Relaxed structures from a DFT study of these cases:
- GeCl4 adsorbed on amorphous Al2O3 with 7.2 OH per nm²
- the reaction O-H* + GeCl4 → O-GeCl3* + HCl on amorphous Al2O3 with 7.2 OH per nm²
- the reaction GeCl4 → GeCl3* + Cl* on amorphous Al2O3 with 7.2 OH per nm²

They can include metastable forms and reference structures, such as a clean host or a free molecule. Learned potentials proposed many of the starting structures, and made any amorphous part.

A slab (Al36Cl4GeH14O61), relaxed in r2SCAN+rVV10 with the first 52 atoms held:
116
Lattice="10.3634 0 0 -0.0736 10.699 0 0 0 30" pbc="T T F"
H 0.559 4.656 6
H 9.607 0.713 6.199
H 5.632 10.403 6.731
O 0.467 5.129 6.829
O 9.748 10.666 6.761
H 9.216 6.821 7.071
O 5.081 10.394 7.52
H 5.85 3.325 7.611
H 1.074 0.032 7.696
O 8.667 6.339 7.703
O 9.895 2.857 7.856
O 7.309 9.059 7.923
O 7.394 1.112 8.008
O 5.21 2.731 8.013
O 2.407 3.369 8.13
Al 9.449 4.684 8.081
Al 1.776 5.05 8.104
O 2.843 6.349 8.106
Al 8.641 10.293 8.097
O 1.708 0.529 8.281
Al 1.059 2.227 8.485
Al 5.694 1.061 8.626
O 7.882 4.029 8.639
O 9.609 8.793 8.656
Al 8.473 2.212 8.85
Al 5.698 9.097 8.78
Al 8.071 7.672 8.858
O 3.776 9.044 9.201
Al 3.864 3.176 9.336
O 0.419 4.942 9.326
O 9.387 0.712 9.424
Al 3.141 7.388 9.432
O 4.031 1.361 9.509
O 6.329 7.542 9.528
Al 2.936 10.63 9.5
O 5.972 10.427 9.972
Al 6.879 4.149 10.114
O 0.801 2.328 10.245
O 5.134 4.168 10.174
Al 10.305 8.272 10.16
O 1.593 7.613 10.329
O 9.011 7.104 10.36
O 7.605 2.534 10.503
O 2.728 4.054 10.619
Al 0.226 0.58 10.739
O 4.096 6.629 10.674
Al 0.954 4.024 10.781
O 1.936 10.629 10.955
O 7.274 5.504 11.122
Al 5.875 6.843 11.183
O 9.971 9.604 11.252
Al 4.009 4.947 11.604
Al 5.883 10.122 11.641
Al 8.891 5.934 11.702
O 10.057 4.552 11.947
Al 8.016 1.809 12.09
Al 1.992 7.275 12.081
O 9.737 1.308 12.212
O 6.369 8.454 12.198
O 4.387 10.547 12.501
O 6.886 0.546 12.58
O 2.475 5.65 12.569
O 5.239 5.97 12.616
O 0.279 7.435 12.669
Al 2.551 10.393 12.684
O 4.497 3.593 12.802
Al 10.1 9.139 12.901
O 2.752 8.53 13.063
O 7.625 3.106 13.194
O 2.299 1.445 13.267
O 8.614 5.931 13.508
O 0.896 10.231 13.532
Al 0.4 1.216 13.724
Al 3.513 2.534 13.796
Al 6.015 3.345 13.797
Al 9.684 4.359 13.808
Al 7.075 8.524 13.878
Al 5.358 0.226 14.046
O 8.824 8.618 13.961
Al 2.25 5.402 14.31
Al 5.143 6.152 14.319
O 0.189 2.889 14.354
O 5.077 1.909 14.491
O 0.543 5.517 14.523
Al 9.96 7.052 14.46
H 1.6 3.336 14.762
O 2.559 3.706 14.759
O 6.495 7.159 14.8
O 6.633 10.005 14.806
O 6.045 4.727 14.918
O 3.504 6.548 14.869
Al 2.867 8.334 14.94
O 3.901 9.98 14.904
O 9.416 0.845 14.954
Al 7.644 5.649 15.097
O 1.003 8.037 15.179
O 8.636 4.165 15.362
Al 9.222 2.517 15.699
Al 8.039 10.65 15.716
O 8.86 6.756 15.941
H 3.895 10.085 15.873
H 0.891 8.291 16.105
O 7.703 1.602 16.403
H 8.578 7.599 16.355
Cl 1.815 0.991 16.571
O 3.054 8.559 16.688
O 8.441 9.39 16.835
H 6.976 1.918 16.944
O 10.193 2.869 17.228
H 3.099 7.804 17.275
H 9.908 3.753 17.507
H 8.904 9.593 17.649
Cl 1.633 5.009 17.662
Ge 1.736 2.798 17.836
Cl 3.961 2.86 17.959
Cl 1.211 2.242 19.828
